Relaxed structures: amorphous B68Si32 at 2.507 g/cm³

A learned potential made each cell by melting and quenching, and DFT then relaxed it at 0 K.

A cell of the glass, at a fixed density (B68Si32), relaxed in r2SCAN+rVV10:
100
Lattice="10.2667 0 0 0 10.2667 0 0 0 10.2667" pbc="T T T"
B 0.825 3.235 0.122
B 1.62 9.292 0.231
B 8.837 9.314 0.191
B 3.482 3.284 0.317
Si 5.097 1.791 0.427
B 9.276 3.052 0.4
B 0.922 7.605 0.415
B 7.89 7.92 0.398
B 2.295 6.482 0.559
B 4.513 4.688 0.675
B 3.208 9.084 0.708
Si 0.136 0.161 0.791
B 7.273 9.653 0.908
B 4.374 10.225 0.908
Si 5.643 8.372 0.978
B 6.206 4.611 1.134
Si 9.995 5.947 1.146
B 9.45 7.927 1.23
B 2.057 3.183 1.445
B 3.601 5.838 1.522
B 2.165 8.086 1.488
B 5.172 3.323 1.652
B 3.532 4.024 1.904
Si 1.758 5.159 2.239
Si 8.354 2.747 2.251
Si 7.403 0.61 2.558
B 6.557 3.822 2.592
B 6.618 5.555 2.554
Si 4.96 6.751 2.682
Si 3.888 0.229 2.892
Si 0.53 0.28 3.092
Si 2.105 1.912 3.06
Si 8.457 5.789 3.236
B 2.111 7.956 3.232
Si 9.41 7.91 3.294
B 5.017 3.354 3.354
Si 5.587 1.464 3.912
B 5.951 4.753 3.924
B 2.049 6.307 3.888
B 3.652 7.228 4.124
B 3.239 8.997 4.08
Si 9.212 3.728 4.2
B 1.443 9.175 4.312
Si 8.08 9.534 4.268
B 0.736 7.5 4.444
B 2.373 2.606 4.949
Si 3.934 3.895 5.045
B 3.105 5.755 5.071
B 4.161 8.451 5.369
Si 6.227 8.456 5.374
B 6.779 1.342 5.545
B 6.411 4.747 5.55
B 1.321 5.915 5.461
Si 7.586 6.433 5.527
Si 0.913 3.877 5.62
B 2.596 9.451 5.8
B 0.728 8.943 5.876
Si 7.618 3.132 6.055
B 3.953 6.824 6.09
B 7.557 10.201 6.097
Si 2.955 1.137 6.168
B 0.623 7.205 6.356
B 5.36 3.841 6.584
B 3.397 8.207 6.93
Si 5.455 5.879 6.952
B 2.362 6.705 6.964
Si 9.636 10.22 6.963
B 1.697 8.397 7.148
Si 9.21 6.534 7.334
Si 5.095 1.74 7.381
B 6.376 8.814 7.398
B 0.273 3.395 7.47
B 8.778 3.172 7.743
B 7.707 9.741 7.792
B 9.903 1.796 8.032
B 6.125 7.268 8.191
B 5.34 3.986 8.331
B 9.593 4.707 8.265
B 5.972 0.031 8.381
B 7.779 7.804 8.378
Si 2.767 1.397 8.504
Si 4.437 8.798 8.526
B 1.106 2.477 8.75
Si 2.379 5.603 8.709
B 8.997 9.096 8.731
Si 0.7 8.587 8.847
B 0.946 4.24 8.907
B 4.218 2.719 9.11
B 8.643 2.198 9.244
B 8.457 3.9 9.325
B 3.958 4.412 9.297
Si 7.607 0.602 9.543
Si 6.805 4.835 9.577
B 5.124 7.256 9.634
B 6.903 6.863 9.673
B 3.101 10.044 9.673
B 10.225 1.77 9.899
B 9.893 4.565 10.027
B 3.943 6.075 10.035
B 5.868 10.262 10.224

A cell of the glass, at a fixed density (B68Si32), relaxed in r2SCAN+rVV10:
100
Lattice="10.2667 0 0 0 10.2667 0 0 0 10.2667" pbc="T T T"
B 3.856 0.304 0.106
B 2.483 1.639 0.122
Si 3.266 6.704 0.136
B 4.569 3.702 0.204
B 7.916 7.628 0.434
B 5.489 0.835 0.534
B 1.441 7.43 0.459
B 3.277 4.694 0.692
B 5.58 2.575 0.95
Si 7.543 3.094 1.011
B 1.065 9.111 1.106
Si 0.94 3.59 1.172
Si 0.27 5.922 1.285
B 9.59 9.809 1.278
B 4.868 7.013 1.499
B 8.569 6.555 1.648
Si 2.474 0.398 1.72
Si 9.371 1.596 1.723
B 4.542 0.025 1.801
B 4.359 4.067 2.006
B 3.797 5.755 1.984
B 8.581 8.332 2.083
B 5.581 1.359 2.182
B 1.098 7.587 2.177
Si 7.33 5.023 2.309
B 5.4 5.566 2.476
B 10.261 8.892 2.601
Si 5.019 8.581 2.72
B 9.754 7.151 2.9
B 0.094 2.853 3.004
Si 7.333 1.065 3.062
B 3.418 3.061 3.069
B 4.11 1.175 3.176
Si 2.614 6.803 3.26
B 1.733 3.211 3.479
Si 7.299 9.021 3.505
Si 1.109 10.161 3.903
B 7.714 4.047 4.113
B 9.299 3.3 4.32
B 3.725 8.186 4.292
B 0.739 1.86 4.37
B 7.834 2.357 4.469
Si 1.487 5.055 4.461
Si 5.499 5.998 4.487
B 9.53 6.631 4.545
Si 4.666 2.481 4.642
B 4.165 0.477 4.82
B 2.769 9.583 4.94
B 8.763 5.125 5.114
Si 3.715 4.579 5.179
B 6.502 3.138 5.338
B 6.949 4.945 5.401
Si 8.737 8.248 5.435
B 4.89 7.651 5.523
B 9.972 2.39 5.74
B 10.031 4.082 5.744
B 0.039 5.72 5.839
B 3.134 8.073 5.808
Si 5.755 10.012 5.917
Si 1.696 3.031 5.958
Si 7.541 1.285 6.134
Si 3.182 1.31 6.396
B 1.948 9.112 6.597
B 6.241 4.194 6.832
Si 10.086 9.65 6.881
B 7.559 5.327 6.951
B 5.818 8.222 6.958
B 9.439 1.376 7.078
B 4.284 7.187 7.196
Si 7.636 7.296 7.329
B 2.469 7.548 7.301
B 6.518 2.583 7.42
Si 4.401 5.144 7.396
B 2.024 0.205 7.615
Si 1.018 6.135 7.613
Si 4.853 1.559 8.015
B 7.926 1.73 8.148
B 7.327 4.017 8.131
Si 2.314 4.166 8.118
B 5.525 9.809 8.06
B 2.342 8.952 8.412
B 5.188 8.225 8.619
B 3.553 7.749 8.686
B 9.853 8.783 8.724
B 9.529 1.973 8.758
B 3.94 9.476 9.02
Si 1.044 1.107 9.088
B 8.651 7.627 9.113
B 0.155 7.097 9.222
Si 7.013 0.235 9.376
Si 5.73 4.963 9.364
Si 8.58 4.446 9.534
B 1.1 8.602 9.539
B 4.243 2.006 9.903
B 2.738 3.365 10.015
B 8.554 9.235 9.985
B 10.242 9.875 9.982
B 9.532 2.804 10.246
B 9.055 6.291 10.155
Si 6.032 7.201 10.154

A cell of the glass, at a fixed density (B68Si32), relaxed in r2SCAN+rVV10:
100
Lattice="10.2667 0 0 0 10.2667 0 0 0 10.2667" pbc="T T T"
B 4.647 0.6 0.194
Si 7.942 1.606 0.212
Si 1.806 1.709 0.306
Si 8.301 6.71 0.286
B 1.144 4.509 0.394
B 4.343 5.036 0.703
B 8.873 9.972 0.706
B 9.919 3.826 1.046
B 8.46 4.702 0.981
B 10.108 5.688 0.95
B 7.82 8.579 1.126
B 1.579 10.105 1.319
Si 5.8 8.118 1.373
B 4.449 9.715 1.522
Si 2.799 4.146 1.591
B 8.569 0.947 2.028
B 4.721 1.128 1.994
Si 2.751 7.371 2.073
Si 6.62 1.971 2.155
Si 5.382 5.855 2.198
B 1.374 1.384 2.263
B 2.963 2.237 2.326
B 3.011 9.286 2.344
B 8.72 9.448 2.41
Si 9.917 2.405 2.481
Si 0.592 6.513 2.585
Si 7.298 4.265 2.688
B 7.165 8.82 2.788
B 2.364 5.461 3.049
B 1.608 10.075 3.011
B 7.532 0.254 3.225
B 4.562 10.052 3.199
B 3.892 6.391 3.451
Si 0.06 8.942 3.507
B 3.928 1.374 3.558
B 2.215 1.397 3.783
B 6.066 9.692 3.918
B 3.018 10.072 3.992
Si 8.851 3.301 4.381
B 1.196 5.595 4.401
B 0.098 6.934 4.456
B 2.796 5.913 4.559
Si 6.925 7.785 4.597
B 6.95 0.799 4.738
Si 5.202 1.862 4.981
B 3.795 7.067 5.097
B 8.403 0.249 5.231
B 9.837 9.746 5.269
Si 0.336 4.207 5.535
Si 1.686 2.227 5.6
Si 8.72 6.677 5.557
B 10.165 8.186 5.579
B 6.749 9.559 5.609
Si 5.624 4.026 5.732
Si 2.958 8.907 5.701
B 8.372 1.938 5.818
Si 5.483 6.381 5.813
B 8.425 8.856 5.927
Si 2.386 6.404 6.411
Si 3.583 3.239 6.639
B 0.875 9.248 6.586
B 4.648 0.879 6.78
B 0.919 7.56 6.976
B 5.824 9.85 6.967
B 1.457 0.545 7.089
Si 7.149 2.915 7.126
Si 9.922 1.712 7.224
B 4.133 9.486 7.167
B 10.069 4.772 7.473
B 8.832 5.955 7.458
B 3.087 0.554 7.758
Si 8.619 9.123 7.936
B 5.976 1.384 7.959
B 4.141 1.938 8.022
Si 2.86 4.846 8.042
B 0.171 10.097 8.108
B 8.322 4.288 8.172
B 0.141 6.547 8.159
Si 5.701 6.665 8.151
B 5.346 8.678 8.27
B 9.962 3.356 8.414
B 6.676 9.863 8.453
B 7.546 6.011 8.655
B 8.874 7.241 8.672
B 1.056 4.483 8.81
B 4.348 5.53 9.19
Si 3.476 9.253 9.181
B 3.388 1.207 9.409
B 5.036 2.063 9.458
B 6.229 0.806 9.673
B 7.469 4.652 9.775
B 1.101 6.02 9.805
B 10.232 7.267 9.797
B 0.448 3.11 9.911
B 8.827 3.39 9.897
Si 5.554 3.955 9.914
B 5.618 9.399 9.898
B 7.455 9.795 9.991
Si 0.366 9.338 10.098
Si 3.023 6.692 10.158

A cell of the glass, at a fixed density (B68Si32), relaxed in r2SCAN+rVV10:
100
Lattice="10.2667 0 0 0 10.2667 0 0 0 10.2667" pbc="T T T"
B 0.504 4.821 0.056
B 9.205 5.553 0.094
B 4.967 6.354 0.135
Si 2.713 1.403 0.255
Si 4.897 0.613 0.525
B 4.166 2.693 0.796
B 8.486 1.65 0.926
B 10.197 1.962 0.918
B 7.478 3.096 0.996
B 3.345 6.469 0.995
B 0.662 3.465 1.21
B 8.21 4.612 1.204
Si 7.649 8.217 1.237
B 0.756 8.821 1.216
B 5.77 7.598 1.3
B 2.282 7.812 1.472
B 9.922 4.873 1.569
Si 1.066 0.504 1.745
B 9.154 3.144 1.87
B 4.893 6.199 1.85
Si 8.114 0.096 2.133
Si 5.716 3.049 2.06
Si 2.575 3.221 2.143
Si 7.052 5.929 2.184
B 9.584 8.964 2.177
Si 4.803 0.02 2.724
Si 3.308 5.273 2.825
B 5.413 4.898 2.925
Si 8.847 7.408 3.335
Si 4.895 7.972 3.259
Si 0.061 5.676 3.358
Si 2.47 7.908 3.49
B 6.734 0.194 3.622
B 1.603 0.723 3.671
B 5.767 1.709 3.702
Si 9.156 2.538 3.778
B 3.325 0.525 3.949
B 2.511 2.287 4.03
B 1.932 6.084 4.045
B 7.313 1.863 4.438
B 0.686 1.946 4.491
B 2.153 9.567 4.552
Si 6.288 4.807 4.739
B 4.251 1.624 4.929
Si 8.768 4.474 4.915
B 6.057 7.88 5.003
B 6.931 9.392 4.955
B 7.94 7.754 5.098
B 5.914 2.631 5.23
B 0.665 0.26 5.256
Si 9.024 9.668 5.447
B 1.628 3.084 5.502
B 3.314 2.849 5.666
Si 1.689 5.182 5.819
B 6.711 6.451 5.769
Si 3.896 9.956 5.817
B 4.745 3.866 5.996
B 0.501 1.897 6.219
B 7.182 1.924 6.211
B 7.422 0.226 6.342
B 5.635 9.057 6.31
B 1.856 9.436 6.28
B 8.235 6.663 6.637
B 5.369 7.188 6.592
B 9.107 8.1 6.661
B 3.886 1.531 6.755
Si 8.957 2.72 6.798
Si 3.902 5.543 6.788
B 5.587 2.543 6.895
B 2.161 2.08 6.96
Si 9.722 5.299 7.029
Si 0.837 7.844 7.029
B 1.088 0.516 7.141
B 2.798 0.23 7.418
B 8.514 9.61 7.412
B 6.714 6.575 7.535
B 6.791 9.691 7.792
B 6.019 8.179 7.9
B 4.917 3.943 7.994
B 7.886 7.946 8.003
B 4.829 2.077 8.241
Si 9.961 0.03 8.592
B 3.318 4.539 8.642
Si 1.992 2.865 8.722
B 8.915 3.025 8.76
B 1.238 7.454 8.916
Si 6.33 0.988 9.011
B 9.585 4.552 8.989
Si 6.21 5.204 8.979
Si 3.208 9.627 9.276
B 3.975 3.036 9.365
Si 5.003 8.143 9.598
B 9.371 1.591 9.683
B 0.286 3.065 9.692
B 7.83 4.18 9.744
Si 2.165 5.813 9.722
Si 8.892 7.447 9.73
B 0.252 8.664 9.674
B 7.734 2.191 9.751
B 1.812 8.452 10.238

A cell of the glass, at a fixed density (B68Si32), relaxed in r2SCAN+rVV10:
100
Lattice="10.2667 0 0 0 10.2667 0 0 0 10.2667" pbc="T T T"
B 1.482 1.224 0.338
B 0.51 2.755 0.432
Si 8.92 7.896 0.384
B 6.901 0.192 0.64
B 2.231 2.742 0.624
Si 6.619 8.284 0.611
B 6.459 3.77 0.706
Si 5.431 5.563 0.726
B 9.14 2.472 0.849
B 5.411 0.986 0.896
B 1.386 5.881 0.937
B 9.948 6.273 0.998
B 8.362 0.88 1.182
B 8.088 3.7 1.535
B 2.697 8.686 1.484
B 2.628 1.405 1.647
B 5.365 2.618 1.631
Si 3.978 10.197 1.709
Si 1.439 4.166 1.906
Si 9.443 9.677 1.866
B 5.414 7.11 2.018
Si 1.401 10.158 2.025
B 6.757 1.198 2.15
Si 1.652 7.256 2.243
B 8.319 2.168 2.326
Si 3.535 3.163 2.35
B 6.78 3.018 2.424
Si 8.732 5.383 2.391
B 4.118 8.223 2.445
Si 7.249 7.017 3.042
B 4.558 9.427 3.617
Si 2.559 1.542 3.708
Si 6.271 0.11 3.761
B 0.72 3.96 3.783
Si 8.518 8.812 3.824
Si 9.502 2.44 3.864
B 5.518 6.566 3.862
B 9.305 4.531 4.121
B 4.201 7.748 4.146
Si 6.304 3.444 4.307
Si 0.996 7.044 4.427
B 4.073 0.596 4.543
B 1.161 2.481 4.7
B 5.406 5.14 4.809
B 0.399 5.232 4.921
B 8.187 3.567 4.986
B 2.901 6.932 4.961
B 10.208 8.621 4.951
B 5.535 1.658 5.05
B 1.644 4.06 5.278
Si 5.811 7.922 5.31
B 7.118 0.852 5.487
B 0.087 1.374 5.521
Si 3.444 4.964 5.482
B 7.198 9.295 5.518
B 0.701 10.059 5.477
B 8.552 1.829 5.569
B 8.637 8.216 5.828
B 3.71 8.102 5.875
Si 2.771 9.813 5.901
B 9.133 4.771 5.971
B 4.216 1.093 6.254
B 5.948 6.14 6.425
B 0.981 2.781 6.504
B 5.345 4.556 6.467
Si 7.958 6.294 6.523
B 8.326 3.197 6.639
B 0.645 4.746 6.598
B 10.035 8.877 6.586
B 5.979 1.373 6.685
B 3.141 6.68 6.695
B 6.954 10.253 6.946
B 9.551 2.001 6.971
B 4.767 7.349 7.066
B 8.185 9.225 7.277
Si 6.482 3.162 7.419
B 9.864 3.666 7.359
B 4.428 5.671 7.391
Si 2.691 2.277 7.496
B 3.391 0.374 7.606
B 8.757 7.651 7.598
Si 1.384 6.319 7.731
B 0.124 7.838 7.892
B 0.338 9.493 8.132
Si 5.301 0.121 8.225
Si 8.997 0.61 8.286
Si 5.061 8.145 8.922
B 9.268 8.678 8.881
Si 1.906 0.1 8.952
Si 9.759 4.069 9.274
Si 3.882 5.4 9.299
B 6.691 2.785 9.357
Si 3.522 3.154 9.459
B 6.137 1.116 9.642
B 2.15 6.279 9.697
B 7.935 1.428 9.804
B 0.514 5.748 9.794
Si 2.844 8.218 9.804
B 8.043 3.448 10.083
B 5.209 2.417 10.191

A cell of the glass, at a fixed density (B68Si32), relaxed in r2SCAN+rVV10:
100
Lattice="10.2667 0 0 0 10.2667 0 0 0 10.2667" pbc="T T T"
B 0.67 7.014 0.013
B 5.537 10.137 0.21
Si 1.708 1.412 0.387
B 3.708 3.815 0.539
Si 0.608 5.035 0.464
Si 9.47 9.801 0.511
B 1.993 8.068 0.578
Si 7.888 6.698 0.999
B 4.712 2.495 1.158
B 5.284 4.245 1.15
Si 3.729 7.252 1.17
B 1.427 9.58 1.249
B 8.955 4.909 1.286
B 0.325 8.119 1.316
B 2.911 2.557 1.521
B 2.294 4.323 1.493
B 3.873 5.292 1.495
Si 7.965 2.73 1.589
B 0.407 0.795 1.698
B 8.934 0.869 1.932
Si 5.689 10.123 2.274
B 6.001 3.089 2.386
B 5.187 5.019 2.728
B 4.926 1.665 2.803
B 8.843 4.176 2.769
B 8.66 5.853 2.759
B 2.062 3.275 2.893
Si 6.472 6.542 2.963
Si 4.668 8.214 3.089
Si 1.824 0.119 3.21
B 10.219 1.136 3.236
B 3.073 1.772 3.182
Si 9.938 7.424 3.16
Si 2.726 5.225 3.31
Si 7.896 10.03 3.345
Si 0.137 3.134 3.429
B 6.08 4.21 4.044
B 5.944 2.423 4.086
B 7.676 5.104 4.158
B 4.349 1.752 4.465
B 4.45 4.888 4.473
B 8.874 8.541 4.473
Si 1.081 6.403 4.68
Si 2.897 3.312 4.845
B 3.689 8.439 4.813
Si 9.819 0.693 5.079
Si 7.374 1.339 5.07
B 2.29 9.409 5.08
B 4.977 3.356 5.221
B 10.122 3.633 5.291
Si 7.729 7.092 5.26
B 8.638 4.583 5.538
Si 4.29 0.014 5.596
Si 4.247 6.602 5.681
B 2.296 7.668 5.671
B 8.669 2.791 5.753
B 9.668 9.191 5.93
B 0.009 5.215 6.101
B 10.19 2.233 6.304
B 1.352 3.422 6.289
B 1.211 8.937 6.374
Si 5.98 7.88 6.635
B 7.251 0.246 6.866
B 7.726 3.831 6.912
B 5.747 9.791 7.035
Si 2.436 0.328 7.07
Si 5.706 3.416 7.1
B 8.459 5.396 7.134
B 1.225 1.868 7.332
B 8.796 2.523 7.394
B 1.231 4.896 7.433
B 7.751 6.96 7.404
B 8.722 9.719 7.43
Si 2.44 6.555 7.629
B 10.153 8.755 7.551
B 4.394 0.397 7.704
Si 4.534 5.462 7.834
B 1.789 3.358 8.037
B 9.974 5.498 7.996
B 8.301 1.038 8.13
B 1.382 9.282 8.206
B 4.864 1.962 8.321
B 8.743 8.116 8.275
B 8.743 4.043 8.367
Si 10.159 0.425 8.737
Si 6.312 6.592 8.718
B 10.108 7.125 8.705
Si 3.613 3.473 8.815
B 9.303 2.58 9.031
B 0.439 4.088 8.959
B 0.792 2.284 9.052
B 1.749 7.807 9.095
Si 6.746 1.661 9.18
B 4.081 10.029 9.388
B 2.405 9.505 9.745
B 7.885 3.212 9.842
B 4.987 1.403 10.09
Si 5.396 8.226 10.103
B 9.273 7.792 10.246
Si 6.843 4.842 10.252
